Relaxed surfaces of Ca3MoO6 (R-3)

Miller indices refer to the conventional cell with roughly a = 9.3 Å, c = 11.0 Å. A slab's termination, or an adsorbate's site, needn't be the most stable one. Unless it was free, the lattice is the bulk crystal's, which may come from another functional.

A (11-20) slab (18 Ca, 6 Mo and 36 O atoms), relaxed in r2SCAN+U with the first 23 atoms held:
60
Lattice="6.5139 0 0 -0.384 9.0672 0 0 0 28.9715" pbc="T T F"
O 2.465 8.073 12.115
O 5.862 3.472 12.183
Ca 3.538 3.708 12.261
O 2.786 1.588 12.727
O 5.946 6.161 12.766
Ca 0.361 1.452 12.85
O 5.088 0.032 13.106
O 1.635 4.671 13.136
Mo 3.257 0 13.719
Mo -0.192 4.534 13.719
O 4.495 4.396 14.302
O 1.042 9.035 14.331
Ca 5.769 7.616 14.587
O 0.184 2.907 14.671
O 3.344 7.479 14.71
Ca 2.592 5.36 15.176
O 3.665 0.994 15.323
O 0.268 5.595 15.254
Ca 4.784 2.865 16.044
Ca 1.538 1.668 16.066
O 2.657 3.539 16.788
O 5.67 8.006 16.857
Ca 3.346 8.241 16.935
O 5.644 7.872 7.489
Ca 3.409 8.004 7.743
O 2.572 5.895 7.942
O 6.127 1.519 8.057
Ca 0.209 5.98 8.209
O 1.492 8.985 8.441
O 4.852 4.659 8.513
Mo -0.311 9.066 8.83
Mo 3.179 4.716 9.26
O 1.31 4.405 9.585
O 4.263 8.859 9.563
Ca 5.986 2.966 9.811
O 3.518 3 9.982
O -0.018 7.296 9.965
Ca 2.768 0.787 10.448
O 0.45 0.969 10.533
O 3.469 5.66 10.754
Ca 4.708 7.57 11.348
Ca 1.276 6.275 11.444
O 6.166 1.665 17.424
O 2.534 6.105 17.429
Ca 0.157 5.961 17.52
O 4.929 4.49 17.745
O 1.83 0.156 17.835
Mo 0.006 0.039 18.381
Mo 3.102 4.473 18.427
O 4.288 9.012 18.915
O 1.259 4.481 19.136
Ca 5.938 3.045 19.226
O 3.563 2.953 19.406
O -0.035 7.435 19.363
O 3.655 5.638 19.835
Ca 2.708 0.85 19.898
O 0.383 1.064 19.916
Ca 1.639 6.427 20.436
Ca 4.564 7.543 20.593
O 2.622 8.163 21.204

A (21-34) slab (36 Ca, 12 Mo and 72 O atoms), relaxed in r2SCAN+U:
120
Lattice="6.5139 0 0 0.384 20.7767 0 0 0 26.1704" pbc="T T F"
O 5.811 12.412 7.607
O 1.676 20.436 7.596
Ca 4.589 2.85 7.732
Ca 0.322 6.574 7.706
O 4.451 10.272 7.656
O 2.388 6.886 7.903
Ca 3.455 12.393 7.917
O 2.545 2.053 7.99
O 0.168 8.92 7.956
O 6.408 16.765 8.041
O 4.645 0.665 8.072
O 6.262 4.391 8.079
Ca 2.582 9.023 8.169
Mo 6.164 10.711 8.212
O 1.519 11.149 8.214
O 3.562 14.603 8.18
Ca 6.029 14.697 8.331
Ca 1.58 18.038 8.35
Mo 2.814 0.198 8.394
O 3.737 19.225 8.572
Ca 6.352 0.318 9.482
Ca 4.961 17.551 9.475
O 4.172 4.03 9.663
O 5.599 6.368 9.677
O 1.27 14.211 9.748
Ca 3.231 6.19 9.798
O 2.739 16.658 9.806
Mo 6.025 4.496 9.948
O 5.979 10.737 10.003
Mo 3.104 14.831 9.972
O 2.234 0.487 10.092
O 6.438 2.616 10.129
O 3.491 12.819 10.137
O 6.835 18.892 10.138
Ca 2.264 2.848 10.165
O 1.329 4.947 10.345
O 3.345 8.547 10.254
O 4.926 15.21 10.363
Ca 5.703 8.44 10.505
Ca 1.402 12.041 10.575
O 4.584 18.519 11.645
O 5.512 0.097 11.651
Ca 4.563 11.542 11.662
Ca 6.728 14.933 11.745
O 1.02 8.116 11.804
O 5.706 4.608 11.864
O 2.451 10.54 11.913
O 2.613 14.981 11.883
Mo 6.392 19.013 11.98
Ca 3.622 20.638 12.036
Mo 2.856 8.655 12.124
Ca 2.649 17.327 12.138
O 3.173 2.254 12.212
Ca 5.569 2.311 12.322
O 3.261 6.79 12.269
O 6.507 12.659 12.298
O 6.819 17.181 12.311
O 4.696 9.169 12.446
Ca 1.133 5.802 12.539
O 1.695 19.454 12.451
Ca 4.421 5.33 13.631
O 0.857 1.963 13.725
O 4.242 12.454 13.719
Ca 6.499 8.821 13.849
O 2.293 4.342 13.902
O 5.633 14.728 13.859
O 5.945 19.25 13.872
Mo 2.698 2.477 14.046
O 2.381 8.878 13.958
Ca 3.289 14.582 14.033
Ca 2.316 11.271 14.134
Mo 6.059 12.895 14.19
O 3.103 0.592 14.257
O 6.362 6.524 14.306
O 3.325 16.928 14.287
O 4.534 3.016 14.366
Ca 5.724 16.975 14.425
O 6.556 11.035 14.52
O 1.354 13.389 14.526
Ca 1.375 20.367 14.508
Ca 4.535 19.867 15.595
Ca 6.365 2.692 15.666
O 4.225 6.185 15.825
O 1.012 16.699 15.808
O 2.208 2.585 15.916
Ca 3.29 8.284 16.005
O 5.63 8.516 16.041
O 5.616 13.017 16.032
O 2.447 19.09 16.033
O 3.32 10.645 16.078
O 6.089 0.395 16.168
Mo 6.042 6.636 16.222
Mo 2.834 17.078 16.198
Ca 2.323 4.942 16.373
O 3.199 15.25 16.365
O 4.668 17.698 16.423
O 6.469 4.764 16.494
O 1.382 7.102 16.507
Ca 5.716 10.814 16.688
Ca 0.977 14.358 16.696
O 2.201 12.684 17.598
Mo 2.74 10.934 17.777
Ca 4.358 13.871 17.821
Ca 6.423 17.212 17.84
Mo 5.904 0.421 17.959
Ca 2.972 2.109 18.001
O 2.376 17.306 17.991
O 4.419 20.76 17.956
O 5.805 6.741 18.091
O 0.909 10.467 18.099
O 6.044 15.144 18.129
O 5.386 2.212 18.214
O 3.009 9.079 18.18
O 3.166 4.246 18.267
Ca 2.482 19.516 18.254
Ca 0.965 8.282 18.438
O 1.103 0.86 18.514
Ca 5.232 4.558 18.465
O 4.262 11.473 18.574
O 6.641 19.497 18.564

A (10-14) slab (24 Ca, 8 Mo and 48 O atoms), relaxed in r2SCAN+U:
80
Lattice="9.3469 0 0 0 11.3928 0 0 0 25.7498" pbc="T T F"
O 5.304 4.722 7.507
Ca 4 2.935 7.627
O 3.52 0.659 7.801
O 3.066 6.412 8.085
O 8.766 4.858 8.199
O 5.696 7.34 8.388
O 5.703 1.734 8.482
Ca 7.132 3.549 8.653
Mo 4.68 5.886 8.799
Ca 7.825 6.626 8.977
Ca 1.367 4.99 9.095
Mo 4.638 0.343 9.155
O 3.52 4.143 9.379
Ca 2.463 8.178 9.409
O 3.774 10.081 9.6
O 6.25 10.948 9.795
O 6.165 5.238 9.96
O 0.62 6.938 9.988
O 0.579 1.112 10.171
Ca 8.48 10.736 10.287
Ca 5.565 8.753 10.367
O 4.045 6.948 10.45
O 7.844 8.474 10.499
O 4.045 1.206 10.632
O 7.745 2.726 10.712
O 0.969 9.42 10.779
O 0.972 3.781 11.047
Ca 2.284 11.187 11.261
Ca 3.221 3.24 11.418
Mo 0.017 7.889 11.525
Mo 0.04 2.225 11.561
Ca 6.193 1.28 11.756
Ca 6.977 4.537 11.959
O 8.34 0.601 12.187
O 8.381 6.381 12.172
O 1.639 1.669 12.515
O 1.539 7.324 12.542
O 5.299 8.802 12.64
O 5.227 3.137 12.697
Ca 3.839 6.938 12.684
O 8.722 3.25 13.11
Ca 0.834 5.114 13.066
O 8.793 8.914 13.053
O 3.135 4.728 13.208
O 3.035 10.383 13.234
O 5.68 0.058 13.563
O 5.639 5.67 13.578
Ca 7.043 7.514 13.791
Ca 7.828 10.772 13.994
Mo 4.657 4.163 14.225
Mo 4.633 9.826 14.188
Ca 1.452 8.811 14.332
Ca 2.39 0.864 14.489
O 3.701 8.27 14.703
O 3.704 2.632 14.971
O 6.275 9.325 15.038
O 0.628 10.845 15.118
O 6.177 3.578 15.251
O 0.628 5.104 15.3
Ca 8.456 3.298 15.383
Ca 5.54 1.316 15.463
O 4.095 10.939 15.579
O 4.054 5.114 15.761
O 7.856 6.813 15.79
O 7.77 1.103 15.955
O 0.899 1.97 16.15
Ca 2.21 3.874 16.34
O 1.153 7.908 16.371
Mo 0.036 0.316 16.595
Ca 3.307 7.061 16.655
Ca 6.195 5.425 16.773
Mo 9.34 6.166 16.951
Ca 6.888 8.502 17.097
O 8.317 10.317 17.268
O 8.324 4.712 17.362
O 5.255 7.194 17.551
O 1.608 5.64 17.665
O 1.153 -0.001 17.949
Ca 0.674 9.117 18.122
O 8.716 7.33 18.243

A (01-12) slab (18 Ca, 6 Mo and 36 O atoms), relaxed in r2SCAN+U:
60
Lattice="6.5139 0 0 0 9.3469 0 0 0 27.4237" pbc="T T F"
O 3.413 3.644 7.637
O 6.413 8.327 7.595
Ca 4.619 7.032 7.822
Ca 5.714 3.68 7.909
O 5.624 1.542 8.097
O 2.553 6.24 8.182
Ca 3.397 1.513 8.556
Mo 6.197 0.023 9.045
O 4.237 8.785 9.03
O 1.039 4.039 9.108
Mo 2.822 4.67 9.113
O 4.813 5.272 9.16
O 1.458 0.614 9.271
Ca 2.371 7.896 10.024
O 3.283 3.08 10.206
O 0.069 7.828 10.215
Ca 6.5 5.573 10.665
O 2.433 5.653 10.738
O 5.744 0.974 10.761
Ca 1.138 2.306 10.908
Ca 4.415 2.34 12.052
O 6.311 3.735 12.074
O 3.141 8.358 12.116
Ca 5.575 8.519 12.203
O 2.282 1.614 12.729
O 5.48 6.221 12.663
Ca 3.159 6.13 12.878
O 4.113 4.095 13.586
Mo 2.681 0 13.712
Mo 5.938 4.673 13.712
O 0.852 8.748 13.669
O 4.51 0.599 13.755
O 1.249 5.252 13.838
Ca 2.203 3.217 14.546
O 3.08 7.733 14.695
O 6.396 3.126 14.76
Ca 6.301 0.828 15.221
O 2.22 0.989 15.307
O 5.565 5.612 15.349
Ca 0.947 7.007 15.372
Ca 4.223 7.041 16.516
O 2.929 3.694 16.686
O 6.132 8.373 16.663
Ca 5.376 3.774 16.759
O 5.293 1.519 17.208
O 2.079 6.267 17.218
Ca 2.991 1.45 17.4
O 3.904 8.733 18.153
O 0.549 4.075 18.264
Mo 2.54 4.676 18.311
O 4.323 5.308 18.315
O 1.124 0.562 18.394
Mo 5.679 9.324 18.379
Ca 1.965 7.834 18.867
O 2.809 3.107 19.242
O 6.251 7.805 19.327
Ca 6.161 5.667 19.515
Ca 0.743 2.315 19.602
O 5.462 1.02 19.829
O 1.949 5.703 19.787

A (12-32) slab (24 Ca, 8 Mo and 48 O atoms), relaxed in r2SCAN+U:
80
Lattice="9.0753 0 0 -0.2756 11.3895 0 0 0 26.7025" pbc="T T F"
O 4.051 2.714 7.505
Ca 3.576 0.589 8.017
O 2.787 9.711 8.315
O 8.358 2.269 8.576
Ca 7.035 3.912 8.596
O 5.001 4.974 8.773
O 2.312 4.367 9.005
O 4.981 10.793 8.959
Mo 3.96 3.511 9.111
Ca 7.069 0.735 9.388
Ca 1.339 6.239 9.535
O 5.53 8.236 9.505
Mo 4.035 9.282 9.531
O 2.873 1.796 9.703
O 5.589 2.509 9.657
Ca 0.817 2.909 9.95
O 8.442 4.987 10.033
O 3.012 7.654 9.985
O 8.252 10.563 10.288
Ca 7.57 8.422 10.613
Ca 4.746 6.255 10.707
O 4.005 4.084 11.133
O 3.664 9.951 11.206
O 0.282 7.094 11.311
Ca 2.514 0.415 11.408
O 0.464 1.37 11.645
O 6.886 0.718 11.749
O 6.79 6.544 11.696
Ca 5.522 2.589 11.918
Mo 8.339 5.411 11.915
Ca 2.082 8.298 12.042
Mo 8.254 11.185 12.052
O 0.894 4.506 12.215
O 7.372 3.907 12.444
O 0.846 10.245 12.373
O 7.202 9.59 12.519
O 3.692 6.75 12.789
O 3.94 1.072 12.948
Ca 5.191 10.718 12.923
Ca 3.027 4.487 13.124
Ca 0.133 2.602 13.578
O 8.295 6.016 13.754
Ca 6.768 7.76 13.78
O 8.543 0.338 13.914
O 4.757 8.887 14.183
O 4.863 3.181 14.258
O 2.038 8.232 14.329
O 2.266 2.583 14.488
Mo 3.705 7.293 14.651
Ca 0.802 10.179 14.66
Mo 3.896 1.677 14.788
Ca 6.713 4.499 14.785
O 5.445 0.545 15.006
O 5.349 6.37 14.953
O 2.695 5.718 15.057
Ca 0.646 6.673 15.294
O 2.602 11.383 15.391
O 8.295 8.527 15.497
O 8.23 3.004 15.57
Ca 7.489 0.833 15.996
Ca 4.389 10.055 16.09
O 3.707 7.915 16.414
O 3.793 2.102 16.67
O -0.128 10.824 16.717
Ca 2.343 4.18 16.752
O 6.645 4.579 17.046
O 0.287 5.292 17
Ca 1.821 0.849 17.168
Mo 7.925 9.196 17.171
O 6.429 10.242 17.198
Ca 5.166 6.353 17.315
Mo 8.275 3.577 17.591
O 0.848 2.721 17.698
O 6.978 7.684 17.744
O 7.234 2.114 17.929
Ca 5.2 3.176 18.107
O 3.877 4.819 18.127
O 0.097 8.766 18.388
Ca 8.659 6.5 18.685
O 8.184 4.375 19.198

A (31-42) slab (30 Ca, 10 Mo and 60 O atoms), relaxed in r2SCAN+U with the first 30 atoms held:
100
Lattice="6.5139 0 0 -0.768 20.4015 0 0 0 24.8767" pbc="T T F"
O 5.478 9.708 10.587
Ca 3.154 9.882 10.765
O 3.919 15.73 10.816
O 1.042 5.609 10.891
Ca 0.962 12.497 11.135
Ca 4.208 13.571 11.664
O 4.896 0.057 11.909
O 1.251 10.338 11.983
Ca 2.016 16.186 12.035
O 3.281 6.067 12.243
O -0.308 16.359 12.212
Ca 0.169 1.436 12.332
O 2.594 1.614 12.285
O 5.562 11.831 12.337
Mo 5.938 9.948 12.438
Mo 2.297 20.149 12.438
O -0.2 8.066 12.539
Ca 5.193 18.461 12.545
O 2.081 13.829 12.634
O 2.768 18.283 12.592
O 5.67 3.537 12.665
Ca 3.346 3.711 12.842
O 4.111 9.559 12.893
O 0.466 19.84 12.968
Ca 1.154 6.326 13.213
Ca 4.4 7.4 13.741
O 4.32 14.288 13.986
O 1.443 4.167 14.06
Ca 2.208 10.015 14.112
O -0.116 10.188 14.289
O 0.134 2.013 6.762
O 4.483 12.285 7.73
Ca 5.048 5.893 7.902
O 2.202 13.728 7.898
O -0.185 8.025 8.03
Ca 2.04 8.094 8.028
Ca -0.223 13.746 8.216
Mo 6.004 1.931 8.339
O 3.14 10.166 8.274
Ca 5.571 10.15 8.313
O 2.716 18.156 8.336
O 5.602 3.845 8.372
O 2.795 6.006 8.446
Mo 2.792 12.087 8.423
O 4.283 1.364 8.545
O 0.93 11.588 8.522
O 5.304 15.756 8.514
Ca 3.004 16.099 8.626
O 0.182 0.203 8.715
Ca 0.772 18.774 9.028
Ca 3.927 19.605 9.427
Ca 2.549 1.857 9.933
O 1.049 16.271 9.894
O 0.381 2.354 10.062
O 4.747 6.276 10.08
O 2.3 7.869 10.212
O 3.076 12.208 10.198
O 5.413 17.95 10.214
Mo 2.865 5.871 10.344
Ca -0.022 7.62 10.339
Mo 5.746 16.131 10.303
O -0.452 14.048 10.397
O 3.25 4.072 10.466
Ca 5.8 4.246 10.562
O 1.876 20.005 10.572
Ca -0.438 15.65 14.315
O 2.718 20.293 14.305
O 2.112 15.824 14.41
O 5.814 5.848 14.48
Ca 5.384 12.277 14.537
Mo 2.497 14.026 14.533
Mo 6.13 3.766 14.574
O -0.051 1.947 14.663
O 2.286 7.689 14.678
O 3.062 12.028 14.665
O 0.615 13.621 14.797
O 4.981 17.543 14.814
Ca 2.813 18.039 14.943
O 4.313 3.625 14.983
Ca 1.435 0.292 15.45
Ca 4.59 1.123 15.849
O 5.18 19.694 16.161
Ca 2.358 3.798 16.25
O 1.079 18.532 16.332
O 0.058 4.141 16.362
O 4.432 8.309 16.354
O 2.567 13.891 16.431
O 2.646 1.741 16.541
Mo 2.57 7.809 16.454
O -0.24 16.052 16.505
Mo -0.642 17.966 16.537
Ca -0.209 9.747 16.563
O 2.222 9.73 16.603
Ca 5.585 6.15 16.661
Ca 3.322 11.803 16.848
O 5.546 11.872 16.846
O 3.16 6.169 16.979
Ca 0.314 14.004 16.975
O 0.879 7.611 17.147
O 5.228 17.884 18.114

A (12-32) slab (24 Ca, 8 Mo and 48 O atoms), relaxed in r2SCAN+U:
80
Lattice="9.0753 0 0 -0.2756 11.3895 0 0 0 25.4148" pbc="T T F"
Ca 0.681 6.307 7.707
O 0.127 4.329 7.945
O 8.108 9.847 7.895
Ca 7.156 0.206 8.027
O 5.059 1.087 8.08
O 5.17 6.813 8.081
O 2.497 0.734 8.486
Ca 1.397 2.749 8.676
O 2.627 6.438 8.654
Ca 6.742 8.36 8.719
O 2.812 9.686 8.989
Mo 3.761 11.26 9.003
O 5.717 4.482 9.073
Mo 4.278 5.652 9.089
O 5.39 10.189 9.099
Ca 0.627 10.563 9.207
O 3.237 3.986 9.332
O 8.66 1.16 9.448
O 8.443 6.858 9.448
Ca 7.881 4.521 9.709
Ca 4.964 2.657 10.095
Ca 2.598 7.986 10.52
O 4.247 0.453 10.701
O 0.597 3.233 10.822
O 4.216 6.225 10.8
O 0.515 8.924 10.837
O 7.048 2.678 11.033
O 6.894 8.368 11.054
Mo 8.7 1.662 11.309
Mo 8.523 7.364 11.293
Ca 2.343 4.535 11.442
Ca 5.613 10.232 11.428
O 1.201 0.664 11.568
O 1.119 6.476 11.625
O 7.503 5.83 11.735
O 7.718 0.092 11.9
O 3.935 8.779 12.245
O 3.988 3.082 12.26
Ca 5.557 7.075 12.454
Ca 3.229 0.871 12.706
Ca 0.206 10.169 12.709
Ca 6.954 3.965 12.961
O 8.575 2.261 13.17
O 8.522 7.958 13.155
O 4.793 10.948 13.515
O 5.007 5.21 13.68
O 2.316 4.564 13.789
O 2.234 10.376 13.846
Ca 6.898 0.808 13.987
Ca 1.092 6.505 13.972
Mo 3.988 3.676 14.121
Mo 3.811 9.378 14.105
O 5.616 2.672 14.361
O 5.463 8.362 14.382
O 2.92 2.116 14.578
O 8.294 4.815 14.615
O 2.838 7.807 14.593
O 8.264 10.587 14.714
Ca 0.838 3.054 14.894
Ca 7.546 8.383 15.32
Ca 4.63 6.519 15.706
O 4.068 4.182 15.966
O 3.851 9.88 15.967
O 0.198 7.054 16.082
Ca 2.808 0.477 16.208
O 7.12 0.852 16.315
Mo 8.233 5.388 16.326
O 6.793 6.558 16.341
O 0.623 1.354 16.426
Mo 8.474 11.17 16.412
Ca 5.768 2.68 16.696
Ca 2.039 8.291 16.739
O 0.808 4.602 16.761
O 0.938 10.306 16.929
O 7.341 4.227 17.333
O 7.452 9.953 17.335
Ca 5.354 10.834 17.388
O 4.402 1.193 17.52
O 3.308 6.711 17.47
Ca 2.754 4.733 17.708

A (3-1-24) slab (36 Ca, 12 Mo and 72 O atoms), relaxed in r2SCAN+U:
120
Lattice="6.5139 0 0 -0.384 20.7767 0 0 0 27.3142" pbc="T T F"
O 6.031 2.97 7.266
O 3.107 12.748 7.732
Ca 5.466 12.885 7.858
Ca 1.97 17.949 7.951
Ca 4.621 1.444 8.341
O 4.433 14.843 8.348
O -0.077 17.87 8.255
O 1.441 4.617 8.496
O 2.847 8.341 8.469
Mo 6.228 4.034 8.678
O 0.858 13.856 8.664
Mo 2.736 14.188 8.808
O 5.61 5.728 8.93
Ca 1.202 7.019 8.869
Ca 3.024 10.434 8.928
O 2.587 0.832 9.024
O 5.308 11.129 9.063
O 2.199 16.03 9.081
O 4.534 3.345 9.334
Ca -0.253 15.895 9.328
O 3.034 19.004 9.524
O 6.26 8.58 9.647
Ca 5.422 19.089 9.753
Ca 4.258 7.433 9.875
Ca 2.479 3.18 9.995
O 4.828 0.349 10.306
O 0.272 3.149 10.268
O 1.232 10.754 10.383
O 3.027 13.564 10.42
Mo 5.901 10.121 10.564
Mo 2.511 20.629 10.592
O 4.106 9.573 10.829
O 0.724 20.033 10.819
O 2.178 6.854 10.963
O 5.235 17.247 10.979
Ca 2.936 17.285 11.142
Ca 0.929 12.861 11.223
O 6.152 14.797 11.517
Ca 0.004 1.231 11.575
O 2.506 1.357 11.637
O 3.15 4.316 11.748
Ca 5.458 4.513 11.694
O 5.6 11.73 11.746
Ca 2.18 9.248 11.967
O 2.955 19.506 12.136
O 4.464 6.518 12.258
O -0.072 9.288 12.253
Ca 4.299 13.451 12.347
O 1.053 16.936 12.425
Mo 2.637 5.994 12.559
Mo 5.737 16.321 12.575
O 3.911 15.769 12.717
O 0.789 5.39 12.785
O 5.502 2.698 13.122
O 2.143 13.081 13.092
Ca 0.789 19.153 13.149
Ca 3.173 2.733 13.401
Ca 6.23 7.381 13.501
O 6.284 0.173 13.629
O 2.215 7.533 13.582
O 2.955 10.522 13.733
O 5.4 17.881 13.685
Ca 5.454 10.674 13.813
Ca 1.996 15.321 13.913
O 3.027 4.974 14.222
O 6.182 15.356 14.193
Ca 3.997 19.679 14.165
O 4.381 12.665 14.529
O 1.258 2.286 14.598
Mo 5.947 1.734 14.74
Mo 2.533 12.061 14.755
O 4.117 1.118 14.889
Ca 0.871 4.604 14.967
O 5.242 8.767 15.061
O 0.706 11.537 15.056
O 1.831 19.325 15.178
Ca 2.99 8.806 15.348
O 6.084 6.324 15.568
Ca 6.226 13.542 15.621
O 2.02 13.738 15.566
O 2.664 16.697 15.678
Ca 5.166 16.824 15.739
O 5.532 3.258 15.797
Ca 4.241 5.194 16.091
Ca 2.234 0.769 16.172
O 6.449 0.808 16.335
O 2.992 11.201 16.352
O 1.064 8.482 16.485
O 4.061 18.798 16.495
Mo 2.275 18.202 16.722
Mo 5.783 7.934 16.75
O 2.143 4.491 16.894
O 3.938 7.301 16.932
O 4.898 14.906 17.046
O 0.342 17.705 17.008
Ca 2.691 14.875 17.319
Ca 0.912 10.622 17.439
Ca 5.878 19.742 17.561
O 5.424 9.474 17.667
O 1.752 19.827 17.79
Ca 5.423 2.159 17.986
O 0.636 14.71 17.981
O 2.971 2.024 18.234
O 6.376 6.925 18.252
O 2.583 17.223 18.291
Ca 2.146 7.62 18.387
Ca 3.968 11.036 18.445
O 6.074 12.326 18.384
Mo 2.434 3.866 18.506
Mo 5.455 14.02 18.636
O 4.312 4.198 18.65
O 2.323 9.714 18.846
O 3.729 13.438 18.819
O 0.737 3.212 18.967
Ca 0.549 16.611 18.973
O 5.247 0.184 19.059
Ca 3.2 0.106 19.364
Ca 6.218 5.169 19.456
O 2.063 5.307 19.582
O 5.653 15.085 20.048
